Relaxed structures from a DFT study of the reaction O-AlEt2* + H → O-AlEt(CH2CH2)* + H2 (hydrogen abstraction by a radical; following O-H* + AlEt3 → O-AlEt2* + C2H6; the grafted Al is bonded to one O and one OH of the surface) on α-cristobalite SiO2(101) with 4.9 single silanols per nm²

They can include metastable forms, forms that only their symmetry keeps from distorting, and reference structures, such as a clean host or a free molecule. Many lattices were held, and may come from another functional. Learned potentials proposed many of the starting structures, and made any amorphous part.

A slab (1 Al, 4 C, 24 H, 64 O and 32 Si atoms, net moment 1 μB), relaxed in r2SCAN+rVV10 with the first 40 atoms held:
125
Lattice="12.8567 0 0 -2.0524 12.6918 0 0 0 25" pbc="T T F"
H 7.08 2.814 6
H 3.353 5.987 6
H -0.375 9.16 6
H 8.755 12.333 6
H 1.73 0.184 6.474
H 10.859 3.357 6.474
H 7.132 6.53 6.474
H 3.405 9.703 6.474
O 5.86 1.102 7.332
O 2.133 4.275 7.332
O 11.262 7.448 7.332
O 7.535 10.621 7.332
Si 6.589 2.542 7.355
Si 2.862 5.715 7.355
Si -0.866 8.888 7.355
Si 8.264 12.061 7.355
Si 2.254 0.295 7.843
O 9.267 0.518 7.774
Si 11.383 3.467 7.843
O 5.539 3.691 7.774
Si 7.656 6.64 7.843
O 1.812 6.864 7.774
Si 3.929 9.813 7.843
O 10.941 10.037 7.774
O 0 2.816 7.898
O 9.129 5.989 7.898
O 5.402 9.162 7.898
O 1.675 12.335 7.898
Si 5.232 0.017 8.345
O 2.383 1.84 8.29
Si 1.505 3.19 8.345
O 11.512 5.013 8.29
Si 10.634 6.363 8.345
O 7.785 8.186 8.29
Si 6.907 9.536 8.345
O 4.058 11.358 8.29
O 7.806 2.577 8.414
O 4.078 5.75 8.414
O 0.351 8.923 8.414
O 9.481 12.096 8.414
Si 9.105 1.718 8.856
O 10.407 2.674 8.868
Si 5.378 4.894 8.856
O 6.682 5.848 8.865
Si 1.651 8.065 8.854
O 2.955 9.02 8.864
Si 10.783 11.237 8.856
O -0.777 12.198 8.863
O 5.227 0.674 9.821
O 1.507 3.843 9.817
O 10.641 7.001 9.826
O 6.952 10.189 9.815
O 1.459 7.485 10.348
O 8.909 1.141 10.359
O 5.188 4.345 10.367
O 10.608 10.654 10.353
O 0.022 2.206 11.242
O 5.463 8.513 11.185
Si 6.255 9.923 11.234
O 1.684 11.726 11.221
Si 4.526 0.44 11.255
Si 0.813 3.622 11.251
O 9.181 5.35 11.259
Si 9.962 6.773 11.268
O 5.216 11.13 11.534
O 3.549 1.672 11.615
O -0.196 4.842 11.571
O 8.942 7.987 11.589
Si 9.373 1.352 11.899
Si 5.639 4.563 11.91
Si 1.913 7.737 11.885
Si 11.069 10.886 11.894
O 3.389 7.131 12.149
O 10.843 0.761 12.17
O 7.107 3.953 12.177
O 2.038 9.303 12.228
O -0.325 10.287 12.193
O -1.69 12.462 12.231
O 9.454 2.914 12.284
O 5.757 6.129 12.298
O 5.725 0.449 12.363
Si 12.397 1.147 12.382
O 1.976 3.661 12.373
Si 8.66 4.316 12.404
O 11.117 6.814 12.401
Si 4.934 7.515 12.36
O 7.387 9.967 12.387
Si 1.229 10.7 12.42
Si -0.411 5.952 12.738
Si 8.721 9.112 12.739
Si 4.981 12.262 12.651
O 8.316 0.524 12.833
Si 3.291 2.803 12.753
O 4.577 3.782 12.848
O 0.86 6.948 12.83
O 9.986 10.113 12.824
O -0.207 1.817 13.844
O 5.187 8.293 13.78
O 1.601 11.384 13.805
O 8.91 4.992 13.863
O 4.577 11.413 14.047
O -0.763 5.218 14.148
H 4.927 10.502 14.103
H 0.708 1.784 14.164
O 2.873 2.134 14.172
H 9.822 4.958 14.189
H 6.075 8.19 14.155
O 8.355 8.4 14.157
H -0.324 4.384 14.352
H 8.784 7.563 14.369
H 3.476 1.519 14.609
Al 2.854 11.486 15.036
H 5.306 1.374 15.127
H 3.135 8.997 15.456
C 5.096 0.597 15.877
C 2.93 9.857 16.11
H 0.759 9.578 16.16
H 4.178 0.868 16.419
H 7.247 0.645 16.472
C 6.232 0.464 16.805
H 3.759 9.88 16.83
C 1.605 9.615 16.854
H 1.602 8.675 17.417
H 1.392 10.416 17.571
H 6.093 0.064 17.802

A slab (1 Al, 4 C, 24 H, 64 O and 32 Si atoms, net moment 1 μB), relaxed in r2SCAN+rVV10 with the first 40 atoms held:
125
Lattice="12.8567 0 0 -2.0524 12.6918 0 0 0 25" pbc="T T F"
H 7.08 2.814 6
H 3.353 5.987 6
H -0.375 9.16 6
H 8.755 12.333 6
H 1.73 0.184 6.474
H 10.859 3.357 6.474
H 7.132 6.53 6.474
H 3.405 9.703 6.474
O 5.86 1.102 7.332
O 2.133 4.275 7.332
O 11.262 7.448 7.332
O 7.535 10.621 7.332
Si 6.589 2.542 7.355
Si 2.862 5.715 7.355
Si -0.866 8.888 7.355
Si 8.264 12.061 7.355
Si 2.254 0.295 7.843
O 9.267 0.518 7.774
Si 11.383 3.467 7.843
O 5.539 3.691 7.774
Si 7.656 6.64 7.843
O 1.812 6.864 7.774
Si 3.929 9.813 7.843
O 10.941 10.037 7.774
O 0 2.816 7.898
O 9.129 5.989 7.898
O 5.402 9.162 7.898
O 1.675 12.335 7.898
Si 5.232 0.017 8.345
O 2.383 1.84 8.29
Si 1.505 3.19 8.345
O 11.512 5.013 8.29
Si 10.634 6.363 8.345
O 7.785 8.186 8.29
Si 6.907 9.536 8.345
O 4.058 11.358 8.29
O 7.806 2.577 8.414
O 4.078 5.75 8.414
O 0.351 8.923 8.414
O 9.481 12.096 8.414
Si 9.105 1.718 8.857
O 10.407 2.674 8.868
Si 5.379 4.895 8.855
O 6.683 5.848 8.865
Si 1.651 8.064 8.854
O 2.954 9.021 8.864
Si 10.782 11.237 8.856
O -0.777 12.198 8.863
O 5.221 0.669 9.825
O 1.506 3.835 9.821
O 10.64 7.001 9.826
O 6.96 10.193 9.812
O 1.466 7.47 10.343
O 8.904 1.143 10.361
O 5.19 4.353 10.368
O 10.606 10.653 10.353
O 0.012 2.207 11.249
O 5.454 8.52 11.168
Si 6.251 9.928 11.223
O 1.649 11.75 11.236
Si 4.517 0.449 11.261
Si 0.81 3.619 11.255
O 9.187 5.344 11.261
Si 9.961 6.771 11.267
O 5.21 11.134 11.514
O 3.561 1.697 11.622
O -0.195 4.845 11.571
O 8.936 7.981 11.585
Si 9.36 1.346 11.905
Si 5.64 4.581 11.91
Si 1.913 7.742 11.881
Si 11.059 10.883 11.896
O 10.832 0.757 12.175
O 7.103 3.966 12.185
O 3.389 7.143 12.165
O 2.035 9.316 12.175
O -0.34 10.281 12.204
O -1.701 12.46 12.233
O 9.44 2.907 12.296
O 5.763 6.148 12.294
O 5.714 0.436 12.371
Si 12.386 1.145 12.386
O 1.966 3.654 12.384
Si 8.659 4.316 12.408
O 11.115 6.817 12.4
Si 4.935 7.53 12.353
O 7.376 9.964 12.382
Si 1.216 10.696 12.418
Si 4.97 12.247 12.649
Si -0.41 5.958 12.735
Si 8.711 9.107 12.732
O 8.303 0.513 12.835
Si 3.298 2.821 12.765
O 0.857 6.956 12.824
O 9.971 10.111 12.822
O 4.572 3.816 12.852
O 5.206 8.323 13.766
O 1.593 11.348 13.817
O -0.221 1.81 13.851
O 8.916 4.999 13.865
H 4.906 10.443 14.042
O 4.57 11.363 14.027
O -0.763 5.227 14.147
H 6.103 8.227 14.124
O 8.34 8.39 14.148
H 0.689 1.765 14.182
O 2.909 2.16 14.193
H 9.83 4.966 14.184
H 8.752 7.541 14.347
H -0.311 4.402 14.358
H 3.562 1.642 14.681
H 2.971 7.961 15.018
Al 2.843 11.458 15.03
H 5.38 1.314 15.122
H 1.309 8.501 15.63
C 2.381 8.654 15.603
C 5.124 0.538 15.862
C 2.989 9.855 16.195
H 4.199 0.872 16.359
H 4.048 9.702 16.445
H 7.205 0.22 16.463
C 6.248 0.503 16.914
H 2.486 10.15 17.129
H 6.397 1.469 17.405
H 3.984 12.46 17.697

A slab (1 Al, 4 C, 24 H, 64 O and 32 Si atoms, net moment 1 μB), relaxed in r2SCAN+rVV10 with the first 40 atoms held:
125
Lattice="12.8567 0 0 -2.0524 12.6918 0 0 0 25" pbc="T T F"
H 7.08 2.814 6
H 3.353 5.987 6
H -0.375 9.16 6
H 8.755 12.333 6
H 1.73 0.184 6.474
H 10.859 3.357 6.474
H 7.132 6.53 6.474
H 3.405 9.703 6.474
O 5.86 1.102 7.332
O 2.133 4.275 7.332
O 11.262 7.448 7.332
O 7.535 10.621 7.332
Si 6.589 2.542 7.355
Si 2.862 5.715 7.355
Si -0.866 8.888 7.355
Si 8.264 12.061 7.355
Si 2.254 0.294 7.843
O 9.266 0.518 7.774
Si 11.383 3.467 7.843
O 5.539 3.691 7.774
Si 7.656 6.64 7.843
O 1.812 6.864 7.774
Si 3.929 9.813 7.843
O 10.942 10.037 7.774
O 0 2.816 7.898
O 9.129 5.989 7.898
O 5.402 9.162 7.898
O 1.675 12.335 7.898
Si 5.232 0.017 8.345
O 2.383 1.84 8.29
Si 1.505 3.19 8.345
O 11.512 5.013 8.29
Si 10.634 6.363 8.345
O 7.785 8.186 8.29
Si 6.907 9.536 8.345
O 4.058 11.358 8.29
O 7.806 2.577 8.414
O 4.078 5.75 8.414
O 0.351 8.923 8.414
O 9.48 12.096 8.414
Si 9.105 1.718 8.857
O 10.408 2.674 8.868
Si 5.379 4.895 8.856
O 6.682 5.849 8.866
Si 1.651 8.065 8.853
O 2.954 9.021 8.864
Si 10.782 11.237 8.857
O -0.777 12.198 8.864
O 5.223 0.671 9.823
O 1.506 3.84 9.819
O 10.64 7.002 9.826
O 6.955 10.192 9.813
O 1.462 7.472 10.342
O 8.906 1.143 10.36
O 5.19 4.351 10.369
O 10.609 10.652 10.353
O 0.014 2.211 11.248
O 5.454 8.522 11.179
Si 6.251 9.931 11.229
O 1.661 11.747 11.238
Si 4.52 0.451 11.259
Si 0.809 3.624 11.253
O 9.181 5.351 11.26
Si 9.959 6.775 11.267
O 5.212 11.139 11.523
O 3.557 1.695 11.615
O -0.197 4.847 11.571
O 8.938 7.987 11.586
Si 9.365 1.352 11.903
Si 5.64 4.577 11.911
Si 1.912 7.74 11.877
Si 11.064 10.886 11.896
O 10.836 0.762 12.175
O 7.104 3.964 12.185
O 3.388 7.137 12.156
O 2.037 9.311 12.187
O -0.333 10.287 12.205
O -1.697 12.463 12.228
O 9.447 2.914 12.289
O 5.761 6.145 12.295
O 5.718 0.449 12.368
Si 12.39 1.148 12.385
O 1.968 3.662 12.379
Si 8.659 4.319 12.407
O 11.113 6.819 12.401
Si 4.932 7.526 12.358
O 7.379 9.969 12.385
Si 1.224 10.697 12.422
Si -0.412 5.959 12.736
Si 8.714 9.113 12.735
Si 4.973 12.26 12.651
O 8.308 0.524 12.834
Si 3.294 2.82 12.758
O 0.856 6.956 12.823
O 9.977 10.115 12.824
O 4.573 3.808 12.851
O -0.214 1.811 13.849
O 5.189 8.31 13.776
O 1.605 11.345 13.821
O 8.916 4.999 13.864
O 4.571 11.396 14.038
O -0.762 5.23 14.149
H 6.08 8.211 14.146
H 4.929 10.488 14.087
H 0.699 1.771 14.174
O 2.894 2.151 14.181
H 9.829 4.964 14.186
O 8.345 8.398 14.152
H -0.306 4.409 14.364
H 8.764 7.554 14.357
H 3.531 1.598 14.649
H 2.713 8.225 14.8
Al 2.852 11.462 15.049
H 5.383 1.334 15.101
H 1.188 8.847 15.417
C 2.226 8.631 15.691
C 5.125 0.581 15.862
C 2.953 9.882 16.201
H 4.203 0.89 16.376
H 2.204 7.825 16.433
H 3.998 9.634 16.439
H 7.263 0.529 16.501
C 6.233 0.407 16.815
H 2.527 10.18 17.172
H 6.055 0.023 17.812
